Relaxed structures from a DFT study of these cases:
- Sn on Ga's site with added H near the interface of amorphous HfO2 on amorphous InGa3Zn2O8
- Sn on Ga's site near the interface of amorphous HfO2 on amorphous InGa3Zn2O8

They can include metastable forms and reference structures, such as a clean host or a free molecule. Learned potentials proposed many of the starting structures, and made any amorphous part.

A periodic cell (Ga29Hf40In10O160SnZn20, charge +1), relaxed in HSE06:
260
Lattice="11 0 0 0 11 0 0 0 25.96" pbc="T T T"
Ga 0.824 4.901 0.161
O 0.581 1.347 0.356
Ga 1.784 9.366 0.544
O 4.29 0.003 0.66
O 4.488 5.789 0.687
O 0.566 8.018 0.783
O 10.216 5.867 0.942
O 3.434 8.486 0.908
Zn 4.721 1.914 0.978
In 9.693 2.467 1.096
O 7.652 10.004 1.313
Zn 7.249 0.886 1.735
O 1.782 5.541 1.651
O 7.16 5.883 1.681
Zn 7.046 8.001 1.782
In 9.717 9.857 1.85
O 0.951 10.36 1.918
Zn 5.692 4.589 1.991
Ga 1.336 1.286 2.109
O 3.085 2.024 2.147
Ga 4.485 9.79 2.101
O 6.173 2.626 2.156
Ga 0.454 6.786 2.267
O 9.008 7.831 2.335
O 0.514 3.018 2.368
In 3.433 6.805 2.393
O 9.294 0.886 2.487
Ga 8.844 5.615 2.524
O 8.84 3.731 2.583
Zn 2.528 3.851 2.583
O 5.23 8.099 2.846
O 5.732 0.061 3.012
O 4.19 4.867 3.225
O 1.642 7.866 3.17
O 3.277 10.201 3.429
O 10.52 5.796 3.541
Zn 4.023 1.045 3.669
Zn 7.439 2.949 3.664
Ga 1.453 9.687 3.7
Ga 0.082 4.061 3.859
O 10.227 9.667 4.025
O 1.103 0.748 4.054
O 8.1 6.076 4.285
In 10.006 0.805 4.516
O 1.823 4.33 4.457
In 9.003 7.956 4.484
Ga 6.668 10.619 4.502
O 3.547 6.914 4.685
Ga 5.452 7.8 4.714
O 7.057 8.861 4.711
Ga 3.462 5.038 4.944
O 7.938 0.941 4.986
O 10.21 2.937 5.032
O 6.567 3.62 5.197
O 3.682 1.965 5.261
O 1.6 9.34 5.565
Ga 7.266 5.23 5.651
O 5.859 6.38 5.803
Ga 2.716 7.979 5.934
O 5.778 0.159 6.024
In 1.908 1.203 5.958
Zn 4.953 2.994 6.253
O 4.49 8.634 6.312
O 9.771 7.828 6.408
O 10.745 0.357 6.575
Zn 10.946 9.346 6.583
O 3.704 4.55 6.686
Ga 7.308 1.055 6.774
Ga 10.462 3.293 6.803
Ga 4.623 10.287 7.137
O 10.924 5.024 7.158
O 1.17 2.673 7.261
O 8.204 5.165 7.288
O 2.947 0.027 7.402
Zn 1.87 5.02 7.374
O 2.092 7.083 7.389
Ga 9.679 6.354 7.478
Zn 5.372 7.126 7.477
O 6.277 2.343 7.598
O 9.134 2.328 7.667
O 8.195 10.756 7.818
Ga 9.827 0.58 8.238
O 6.968 7.694 8.4
O 0.276 9.772 8.599
In 7.699 3.581 8.689
O 5.655 10.39 8.653
Ga 2.072 10.264 8.85
Ga 7.29 9.417 8.89
Zn 1.741 2.439 9.018
O 4.435 6.456 9.065
Zn 5.483 1.379 9.227
O 3.799 2.716 9.201
O 10.021 6.944 9.207
Ga 2.648 7.182 9.165
O 3.374 9.021 9.261
O 2.279 5.241 9.445
Ga 4.178 4.543 9.476
O 6.101 4.58 9.79
Ga 10.585 8.66 9.948
O 1.901 0.643 10.03
O 9.855 0.946 10.082
O 7.152 1.978 10.082
O 8.777 9.342 10.142
In 6.313 6.707 10.208
O 1.305 7.754 10.37
O 8.873 4.158 10.475
Ga 9.516 5.894 10.648
Ga 4.556 9.733 10.611
O 1.046 3.031 10.709
O 6.204 8.861 10.769
O 4.801 0.526 10.875
Ga 8.258 0.876 11.053
In 3.32 1.883 11.179
Ga 1.711 4.684 11.224
Zn 0.39 0.45 11.273
O 8.121 6.871 11.268
O 3.593 4.158 11.373
Zn 7.092 3.461 11.496
O 0.012 5.441 11.64
Ga 7.882 8.805 11.742
O 0.079 9.576 11.71
In 10.174 3.129 11.973
O 5.156 6.697 11.982
O 3.378 9.32 12.054
Sn 1.602 8.288 12.299
O 7.678 10.652 12.302
O 8.298 2.111 12.489
Ga 4.563 5.112 12.58
O 0.141 1.494 12.864
O 6.015 4.036 12.902
O 2.33 6.481 12.871
O 3.01 1.168 13.059
O 1.561 3.999 13.17
O 10.858 7.645 13.38
Zn 5.928 7.719 13.366
O 7.764 8.191 13.503
Zn 3.422 10.326 13.7
O 9.95 4.191 13.777
Hf 0.348 5.688 13.78
Zn 10.238 9.454 13.864
Hf 1.655 2.237 14.015
Hf 7.461 0.777 14.12
O 2.187 8.665 14.295
O 4.345 5.295 14.434
O 5.834 2.057 14.755
Zn 8.48 6.899 14.752
Hf 3.234 6.97 14.839
O 8.899 10.592 14.797
Hf 5.825 4.041 14.995
O 4.979 8.039 14.954
O 0.42 10.565 15.05
O 7.506 5.075 15.193
O 8.599 2.116 15.269
O 1.673 5.713 15.344
O 6.091 10.642 15.271
O 3.135 2.612 15.516
O 10.103 5.993 15.498
O 3.291 10.693 15.579
O 0.561 2.125 15.718
Hf 9.251 4.037 15.741
Hf 10.036 0.8 16.032
Hf 4.623 1.088 16.122
Hf 1.587 9.472 16.227
O 7.827 7.738 16.364
Hf 6.16 8.95 16.533
O 2.696 7.678 16.697
O 10.976 8.116 16.756
O 5.602 4.069 17.006
O 10.991 4.141 16.988
Hf 0.688 6.224 17.063
Hf 1.879 3.032 17.157
O 10.155 10.42 17.519
O 5.964 1.272 17.624
O 8.459 4.432 17.566
O 5.417 7.252 17.578
O 9.586 1.909 17.806
Hf 9.156 8.535 17.799
O 3.543 1.964 17.902
Hf 6.852 5.763 17.875
O 7.532 9.789 17.88
O 2.171 4.892 18.009
O 4.981 9.764 18.015
O 2.235 10.119 17.95
O 1.093 1.806 18.546
Hf 3.661 8.154 18.519
Hf 5.325 2.931 18.794
O 8.216 6.938 18.8
Hf 10.039 3.722 18.86
O 10.734 5.818 18.867
O 1.648 7.595 19.054
Hf 6.425 0.014 19.249
Hf 10.093 0.516 19.225
Hf 2.693 0.566 19.342
O 6.061 4.881 19.432
O 10.129 8.485 19.578
O 3.808 6.501 19.704
O 6.935 2.183 19.799
Hf 1.768 5.695 19.931
O 4.652 1.001 20.005
O 8.39 10.872 20.118
O 8.804 4.576 20.178
O 3.271 9.494 20.154
O 0.776 10.856 20.172
O 0.698 3.963 20.282
O 9.862 2.169 20.428
O 4.227 3.497 20.425
Hf 9.462 6.535 20.464
Hf 0.947 8.849 20.568
O 6.169 9.821 20.958
O 2.363 1.693 21.134
Hf 4.717 5.373 21.205
Hf 7.624 3.328 21.312
O 0.4 6.832 21.281
O 8.106 7.751 21.366
Hf 0.551 2.366 21.527
O 2.632 5.619 21.755
Hf 8.13 9.696 21.824
Hf 4.386 9.115 21.891
Hf 4.218 2.065 21.997
O 6.62 4.955 21.982
O 5.299 7.241 22.007
O 10.299 9.548 21.954
O 2.279 8.479 22.171
O 9.105 5.689 22.42
O 4.222 0.03 22.536
O 6.229 2.203 22.506
O 4.226 4.013 22.899
Hf 7.227 6.73 22.929
O 8.691 2.851 22.955
O 0.45 3.528 23.128
Hf 1.615 6.808 23.081
O 0.43 0.987 23.221
O 7.194 8.766 23.487
O 8.687 10.796 23.52
Hf 10.678 10.207 23.775
Hf 9.625 4.432 23.888
O 3.147 1.763 24.046
O 0.298 8.244 23.968
O 4.266 8.983 24.019
Hf 7.079 2.25 24.419
O 5.779 6.01 24.443
O 3.095 6.404 24.393
O 0.283 5.833 24.505
Hf 3.904 10.917 24.568
O 6.06 0.361 24.687
Hf 1.239 2.23 24.666
O 8.488 6.581 24.675
Hf 4.109 4.528 24.783
O 1.902 10.321 24.96
O 8.004 3.968 25.067
Hf 7.481 10.002 25.15
Hf 4.632 7.501 25.335
O 5.393 3.058 25.423
Hf 10.168 7.406 25.4
O 10.644 3.53 25.535
O 2.299 3.873 25.473
O 9.592 9.445 25.541
Zn 7.194 5.551 25.775
O 8.18 1.337 25.903
O 6.296 8.403 25.944

A periodic cell (Ga29Hf40In10O160SnZn20, net moment 1 μB), relaxed in HSE06:
260
Lattice="11 0 0 0 11 0 0 0 25.96" pbc="T T T"
Ga 0.831 4.897 0.161
O 0.6 1.349 0.349
Ga 1.798 9.362 0.541
O 4.304 0.003 0.652
O 4.499 5.785 0.674
O 0.592 8.001 0.759
O 10.225 5.862 0.934
O 3.451 8.486 0.899
Zn 4.737 1.914 0.984
In 9.698 2.473 1.094
O 7.657 10.008 1.304
O 1.796 5.543 1.641
Zn 7.262 0.887 1.74
O 7.17 5.889 1.678
Zn 7.059 8.004 1.784
In 9.728 9.86 1.846
O 0.959 10.354 1.901
Zn 5.72 4.584 2.016
Ga 1.348 1.291 2.107
O 3.098 2.032 2.138
Ga 4.505 9.795 2.1
O 6.189 2.624 2.152
Ga 0.465 6.786 2.258
O 9.026 7.839 2.321
O 0.523 3.03 2.354
In 3.447 6.814 2.394
O 9.313 0.886 2.471
Ga 8.85 5.606 2.529
O 8.833 3.726 2.574
Zn 2.551 3.859 2.579
O 5.248 8.105 2.842
O 5.739 0.065 3.02
O 4.208 4.889 3.223
O 1.652 7.869 3.157
O 3.284 10.201 3.414
O 10.53 5.798 3.531
Zn 4.02 1.045 3.672
Zn 7.466 2.903 3.688
Ga 1.461 9.69 3.694
Ga 0.106 4.068 3.856
O 1.126 0.757 4.032
O 10.25 9.672 4.018
O 8.107 6.087 4.274
O 1.847 4.347 4.437
In 10.031 0.816 4.505
In 9.014 7.967 4.48
Ga 6.675 10.643 4.521
O 3.563 6.94 4.691
Ga 5.467 7.819 4.72
O 7.074 8.881 4.707
O 7.941 1.005 4.932
Ga 3.478 5.061 4.946
O 10.219 2.953 5.022
O 6.568 3.629 5.193
O 3.695 1.956 5.269
Ga 7.277 5.234 5.644
O 1.624 9.357 5.563
O 5.883 6.402 5.81
In 1.926 1.184 5.977
Ga 2.744 8.002 5.958
O 5.837 0.166 6.074
Zn 4.952 3.004 6.265
O 4.521 8.65 6.33
O 9.766 7.853 6.415
O 10.794 0.379 6.552
Zn 10.966 9.358 6.577
Ga 7.376 1.144 6.749
O 3.714 4.567 6.683
Ga 10.475 3.302 6.797
O 10.934 5.037 7.147
Ga 4.68 10.289 7.188
O 1.184 2.691 7.262
O 8.208 5.188 7.285
O 2.996 0.03 7.435
Zn 1.882 5.022 7.385
O 2.105 7.098 7.401
Ga 9.692 6.364 7.474
Zn 5.384 7.115 7.492
O 9.118 2.326 7.631
O 6.282 2.363 7.607
O 8.27 10.765 7.713
Ga 9.881 0.595 8.229
O 6.937 7.717 8.473
O 0.281 9.798 8.598
In 7.698 3.612 8.696
Ga 7.402 9.444 8.746
O 5.729 10.346 8.718
Ga 2.092 10.269 8.87
Zn 1.734 2.435 9.029
O 4.441 6.45 9.07
Zn 5.502 1.376 9.226
O 3.8 2.71 9.199
O 10.014 6.966 9.206
Ga 2.661 7.188 9.181
O 3.402 9.027 9.284
Ga 4.178 4.536 9.492
O 2.282 5.244 9.456
O 6.096 4.579 9.835
Ga 10.581 8.675 9.941
O 1.906 0.646 10.059
O 9.856 0.961 10.079
O 7.162 1.983 10.076
O 8.732 9.374 10.113
In 6.279 6.718 10.27
O 1.311 7.771 10.368
O 8.864 4.175 10.486
Ga 9.511 5.91 10.648
O 0.975 3.048 10.691
Ga 4.559 9.732 10.652
O 4.827 0.525 10.884
Ga 8.257 0.878 11.049
O 6.083 8.78 11.116
In 3.341 1.869 11.184
Ga 1.682 4.674 11.211
Zn 0.377 0.445 11.282
O 8.126 6.896 11.274
O 3.557 4.114 11.385
Zn 7.071 3.469 11.493
O 0.01 5.476 11.644
O 0.03 9.567 11.687
Ga 7.899 8.817 11.751
In 10.154 3.122 11.969
O 5.079 6.614 11.996
O 3.323 9.348 12.069
Sn 1.562 8.299 12.307
O 7.721 10.66 12.319
O 8.277 2.118 12.496
Ga 4.526 5.047 12.611
O 0.138 1.491 12.878
O 5.987 3.983 12.928
O 2.298 6.5 12.898
O 3.016 1.184 13.075
O 1.542 4.005 13.171
Zn 5.825 7.903 13.194
O 10.828 7.654 13.395
O 7.741 8.205 13.518
Zn 3.384 10.333 13.717
O 9.935 4.191 13.774
Hf 0.33 5.696 13.778
Zn 10.146 9.41 13.915
Hf 1.648 2.246 14.014
Hf 7.451 0.786 14.121
O 2.159 8.668 14.312
O 4.298 5.257 14.463
Zn 8.406 6.878 14.725
O 5.828 2.047 14.781
Hf 3.228 6.97 14.824
O 8.849 10.587 14.848
O 4.967 8.048 14.896
Hf 5.795 4.03 15.008
O 0.369 10.534 15.059
O 7.476 5.069 15.211
O 8.599 2.119 15.268
O 1.652 5.714 15.344
O 6.056 10.636 15.26
O 3.135 2.615 15.527
O 10.074 5.994 15.498
O 3.249 10.703 15.592
O 0.572 2.096 15.727
Hf 9.234 4.047 15.732
Hf 10.022 0.796 16.041
Hf 4.611 1.07 16.129
Hf 1.563 9.463 16.226
O 7.808 7.71 16.374
Hf 6.145 8.93 16.495
O 2.683 7.673 16.692
O 10.956 8.106 16.762
O 5.593 4.059 17.022
O 10.978 4.127 16.979
Hf 0.67 6.214 17.052
Hf 1.874 3.018 17.159
O 5.396 7.241 17.549
O 10.141 10.411 17.53
O 5.96 1.265 17.625
O 8.451 4.425 17.57
O 9.576 1.898 17.816
Hf 9.137 8.526 17.798
O 3.535 1.952 17.91
Hf 6.846 5.76 17.86
O 7.512 9.776 17.864
O 2.159 4.882 18.005
O 4.968 9.757 17.984
O 2.22 10.102 17.959
Hf 3.651 8.151 18.503
O 1.083 1.793 18.553
Hf 5.324 2.924 18.797
O 8.204 6.929 18.805
Hf 10.031 3.714 18.855
O 10.727 5.808 18.864
O 1.642 7.587 19.052
Hf 6.42 0 19.235
Hf 10.094 0.508 19.231
Hf 2.69 0.552 19.343
O 6.056 4.883 19.428
O 10.122 8.474 19.575
O 3.805 6.498 19.695
O 6.935 2.177 19.797
Hf 1.765 5.688 19.922
O 4.652 0.989 20.002
O 3.276 9.488 20.148
O 8.385 10.859 20.107
O 8.802 4.567 20.176
O 0.775 10.848 20.182
O 0.694 3.955 20.277
O 9.855 2.162 20.435
O 4.226 3.49 20.425
Hf 9.46 6.525 20.46
Hf 0.943 8.838 20.563
O 6.167 9.809 20.949
O 2.365 1.687 21.132
Hf 4.719 5.369 21.196
Hf 7.627 3.319 21.311
O 0.399 6.824 21.276
O 8.105 7.743 21.361
Hf 0.551 2.361 21.522
O 2.631 5.611 21.746
Hf 8.129 9.687 21.819
Hf 4.387 9.107 21.886
O 10.295 9.54 21.947
Hf 4.219 2.06 21.998
O 6.622 4.947 21.976
O 5.301 7.234 22.001
O 2.28 8.471 22.163
O 9.107 5.681 22.412
O 4.224 0.023 22.53
O 6.231 2.195 22.501
O 4.231 4.011 22.896
Hf 7.231 6.721 22.926
O 8.69 2.849 22.957
O 0.449 3.525 23.12
Hf 1.619 6.799 23.077
O 0.431 0.982 23.217
O 7.203 8.757 23.483
O 8.69 10.791 23.51
Hf 10.681 10.2 23.768
Hf 9.626 4.433 23.89
O 3.151 1.757 24.035
O 0.298 8.236 23.955
O 4.274 8.978 24.013
Hf 7.083 2.244 24.417
O 5.79 6.006 24.435
O 3.105 6.404 24.381
O 0.289 5.828 24.497
Hf 3.91 10.911 24.564
O 6.065 0.354 24.672
Hf 1.245 2.229 24.66
O 8.501 6.562 24.667
Hf 4.119 4.527 24.784
O 1.911 10.312 24.95
O 8.008 3.962 25.071
Hf 7.488 10.002 25.147
Hf 4.643 7.497 25.334
O 5.398 3.05 25.411
Hf 10.176 7.402 25.397
O 10.65 3.526 25.526
O 2.304 3.873 25.46
O 9.6 9.439 25.529
Zn 7.198 5.547 25.776
O 8.187 1.326 25.889
O 6.311 8.397 25.935

A periodic cell (Ga30Hf40In10O160Zn20), relaxed in r2SCAN:
260
Lattice="11 0 0 0 11 0 0 0 25.96" pbc="T T T"
O 6.272 8.38 -0.001
Ga 0.861 4.838 0.183
O 0.624 1.332 0.383
Ga 1.801 9.359 0.554
O 4.509 5.734 0.735
O 4.293 10.979 0.667
O 0.486 8.088 0.848
O 10.27 5.834 0.947
O 3.431 8.447 0.911
Zn 4.77 1.884 0.977
In 9.74 2.429 1.097
O 7.692 9.955 1.306
Zn 7.284 0.84 1.717
O 1.825 5.511 1.67
O 7.179 5.85 1.699
Zn 7.072 7.964 1.771
In 9.78 9.802 1.823
O 1.041 10.374 1.947
Zn 5.701 4.565 2.047
Ga 1.401 1.295 2.129
O 6.219 2.612 2.137
Ga 4.5 9.765 2.094
O 3.155 2.021 2.166
Ga 0.507 6.776 2.271
O 9.009 7.774 2.345
O 0.589 3.036 2.391
O 9.329 0.853 2.485
Ga 8.893 5.613 2.527
In 3.466 6.752 2.456
O 8.905 3.723 2.557
Zn 2.619 3.833 2.694
O 5.234 8.074 2.84
O 5.777 0.05 3.001
O 1.707 7.854 3.169
O 4.242 4.863 3.362
O 3.344 10.162 3.482
Zn 7.537 2.894 3.61
O 10.59 5.799 3.561
Zn 4.061 1.009 3.69
Ga 1.498 9.672 3.729
Ga 0.153 4.068 3.896
O 10.302 9.634 3.987
O 1.168 0.77 4.071
O 8.179 6.033 4.298
In 10.077 0.788 4.518
In 9.044 7.946 4.494
Ga 6.726 10.646 4.506
O 1.893 4.264 4.572
Ga 5.443 7.867 4.692
O 7.087 8.877 4.707
O 3.506 6.871 4.818
O 8.024 0.932 4.991
O 10.236 2.964 5.052
O 6.641 3.537 5.131
O 3.701 2.016 5.225
Ga 3.487 5.011 5.152
Ga 7.225 5.183 5.572
O 1.613 9.331 5.59
O 5.898 6.427 5.708
O 5.85 0.228 6.021
In 1.909 1.331 5.993
Ga 2.74 7.999 6.028
Zn 5.095 2.861 6.184
O 4.544 8.692 6.315
O 9.71 7.911 6.465
O 10.812 0.343 6.573
Zn 10.998 9.329 6.666
Ga 7.463 1.077 6.811
Ga 10.417 3.377 6.831
O 4.086 4.489 6.833
Ga 4.685 10.362 7.138
O 1.063 2.694 7.332
O 10.483 5.134 7.325
O 7.899 5.222 7.319
O 3.003 0.114 7.389
Zn 5.696 7.273 7.378
O 6.323 2.303 7.609
O 9.092 2.296 7.631
Ga 9.128 6.622 7.642
O 2.003 7.315 7.555
O 8.321 10.742 7.857
Ga 9.957 0.587 8.268
Zn 0.936 5.789 8.262
O 7.387 7.671 8.302
O 5.773 10.399 8.626
In 7.677 3.605 8.708
O 0.326 9.855 8.673
Ga 4.182 4.628 8.761
O 4.572 6.658 8.809
Ga 7.442 9.434 8.933
Ga 2.119 10.422 8.866
Zn 1.721 2.668 9.07
Zn 5.504 1.469 9.212
O 3.763 2.808 9.153
O 10.182 6.948 9.234
Ga 2.881 7.377 9.22
O 3.465 9.211 9.27
O 2.408 5.428 9.523
O 5.964 4.607 9.592
O 1.904 0.78 10.065
O 9.936 0.969 10.111
O 7.175 2.043 10.132
Ga 10.757 8.695 10.089
In 6.3 6.633 10.155
O 8.927 9.316 10.248
O 1.497 7.87 10.393
O 8.834 4.21 10.475
O 6.305 8.843 10.57
Ga 4.711 9.834 10.55
O 0.992 3.299 10.704
Ga 9.494 5.937 10.686
O 4.848 0.619 10.832
Ga 8.324 0.92 11.047
In 3.372 1.996 11.168
O 8.061 6.872 11.249
Zn 0.457 0.431 11.345
Ga 1.788 4.885 11.416
Zn 7.235 3.466 11.604
O 3.474 4.036 11.671
O 10.966 5.581 11.677
O 4.957 6.701 11.767
Ga 7.856 8.805 11.76
O 0.338 9.517 11.856
In 10.272 3.213 12.041
O 3.743 9.211 12.125
Ga 1.943 8.337 12.169
O 7.627 10.696 12.234
O 8.402 2.107 12.512
Ga 4.678 5.082 12.482
O 2.136 6.523 12.765
O 0.161 1.493 12.897
O 6.166 4.144 12.95
O 2.979 1.127 13.008
Zn 5.414 8.036 13.093
O 1.276 4.024 13.275
O 7.271 8.282 13.403
O 10.162 7.622 13.537
O 9.675 4.372 13.738
Zn 10.449 9.528 13.736
Zn 3.368 10.328 13.691
Hf 0.113 5.828 13.802
Hf 1.701 2.263 14.022
Hf 7.491 0.775 14.092
O 2.079 8.655 14.147
O 4.263 5.323 14.321
Zn 8.515 7.31 14.533
O 5.84 2.059 14.708
Hf 3.126 6.959 14.74
O 8.928 10.59 14.731
O 4.827 8.074 14.918
Hf 5.634 4.025 15.036
O 0.438 10.558 15.046
O 8.634 2.119 15.26
O 1.556 5.772 15.284
O 6.097 10.639 15.254
O 3.224 2.683 15.477
O 7.275 5.061 15.511
O 3.272 10.689 15.568
O 0.672 2.021 15.732
O 10.015 5.96 15.666
Hf 9.103 4.109 15.751
Hf 10.044 0.788 16.009
Hf 4.652 1.052 16.091
O 7.837 7.783 16.237
Hf 1.574 9.434 16.209
Hf 6.122 8.892 16.431
O 2.693 7.657 16.644
O 10.99 8.086 16.748
O 5.426 3.96 17.034
O 10.96 4.036 16.973
Hf 0.633 6.164 17.053
Hf 1.89 2.979 17.157
O 5.422 7.184 17.509
O 10.129 10.364 17.48
O 5.977 1.215 17.606
O 8.428 4.28 17.662
Hf 9.133 8.479 17.736
O 9.584 1.813 17.819
Hf 6.836 5.661 17.767
O 3.526 1.857 17.869
O 7.496 9.715 17.858
O 2.181 10.071 17.944
O 2.159 4.841 17.979
O 4.953 9.707 17.956
Hf 3.668 8.085 18.464
O 1.091 1.785 18.584
O 8.219 6.844 18.702
Hf 5.307 2.854 18.801
Hf 10.046 3.626 18.846
O 10.731 5.738 18.876
O 1.649 7.527 19.032
Hf 10.076 0.417 19.214
Hf 6.418 10.932 19.207
Hf 2.689 0.501 19.327
O 6.069 4.799 19.395
O 10.114 8.428 19.54
O 3.827 6.44 19.664
O 6.939 2.106 19.79
Hf 1.769 5.625 19.913
O 4.648 0.94 19.99
O 3.275 9.427 20.124
O 8.368 10.794 20.099
O 8.85 4.509 20.229
O 0.767 10.791 20.18
O 0.721 3.896 20.302
O 9.85 2.081 20.427
O 4.192 3.438 20.415
Hf 9.447 6.478 20.433
Hf 0.945 8.775 20.53
O 6.144 9.741 20.922
O 2.371 1.598 21.145
Hf 4.743 5.318 21.16
Hf 7.639 3.248 21.285
O 0.39 6.771 21.268
O 8.06 7.675 21.326
Hf 0.555 2.281 21.501
O 2.652 5.579 21.735
Hf 8.099 9.623 21.796
Hf 4.377 9.044 21.872
O 10.267 9.455 21.934
Hf 4.222 2.005 21.991
O 6.64 4.892 21.964
O 5.288 7.171 22.007
O 2.274 8.427 22.154
O 6.237 2.135 22.501
O 9.121 5.686 22.469
O 4.243 10.963 22.528
O 8.721 2.776 22.933
O 4.243 3.963 22.889
Hf 7.226 6.668 22.94
O 0.483 3.458 23.11
Hf 1.626 6.749 23.067
O 0.424 0.922 23.221
O 7.158 8.713 23.467
O 8.661 10.749 23.483
Hf 10.655 10.145 23.739
Hf 9.671 4.351 23.849
O 3.173 1.712 24.026
O 0.335 8.199 23.976
O 4.258 8.917 24.022
Hf 7.109 2.197 24.402
O 3.095 6.343 24.401
O 0.301 5.78 24.505
O 5.782 5.953 24.461
Hf 3.927 10.859 24.561
O 6.074 0.309 24.696
Hf 1.268 2.161 24.656
O 8.451 6.637 24.731
Hf 4.136 4.468 24.771
O 8.02 3.952 25.015
O 1.919 10.305 24.961
Hf 7.487 9.935 25.133
O 5.425 3.001 25.402
Hf 4.618 7.445 25.355
Hf 10.186 7.35 25.392
O 10.668 3.487 25.521
O 2.323 3.814 25.468
O 9.592 9.414 25.5
Zn 7.21 5.498 25.795
O 8.212 1.304 25.895
